Relaxed structures from a DFT study of gaseous SiEt(OMe)3; name: ethyltrimethoxysilane

They can include metastable forms and fragments. An ion may have rearranged or come apart. Learned potentials proposed many of the starting structures.

The neutral form of SiEt(OMe)3 (5 C, 14 H, 3 O and 1 Si atoms, singlet), relaxed in ωB97X-D3(BJ):
23
pbc="F F F"
Si -0.053 -0.111 -0.024
C 0.38 2.564 -0.842
C 0.526 1.61 0.351
H 0.949 2.201 -1.713
H 0.741 3.577 -0.605
H -0.673 2.645 -1.154
H -0.039 1.991 1.22
H 1.58 1.554 0.679
C 2.087 -1.238 -1.186
O 0.744 -0.796 -1.278
H 2.205 -1.996 -0.395
H 2.374 -1.683 -2.151
H 2.773 -0.398 -0.975
C -2.367 -1.14 -0.881
O -1.633 -0.012 -0.43
H -3.413 -0.834 -1.036
H -1.961 -1.52 -1.832
H -2.344 -1.956 -0.139
C -0.399 -0.876 2.522
O 0.179 -1.123 1.253
H -0.229 -1.755 3.162
H 0.058 0.002 3.01
H -1.487 -0.705 2.445

The cation of SiEt(OMe)3 (5 C, 14 H, 3 O and 1 Si atoms, charge +1, doublet), relaxed in ωB97X-D3(BJ):
23
pbc="F F F"
Si 0.178 -0.426 -0.214
C -0.876 2.04 1.104
C 0.052 1.72 -0.01
H -1.896 1.667 0.932
H -0.945 3.149 1.15
H -0.501 1.708 2.082
H 1.13 1.874 0.15
H -0.288 1.895 -1.042
C 2.602 -0.599 -1.487
O 1.164 -0.525 -1.453
H 3.015 0.415 -1.592
H 2.987 -1.074 -0.574
H 2.877 -1.197 -2.366
C -2.057 -0.854 -1.737
O -1.344 -0.786 -0.486
H -2.526 0.119 -1.94
H -1.377 -1.127 -2.556
H -2.836 -1.619 -1.626
C 0.085 -1.297 2.389
O 0.761 -0.834 1.204
H 0.57 -2.23 2.706
H 0.201 -0.54 3.178
H -0.98 -1.479 2.188
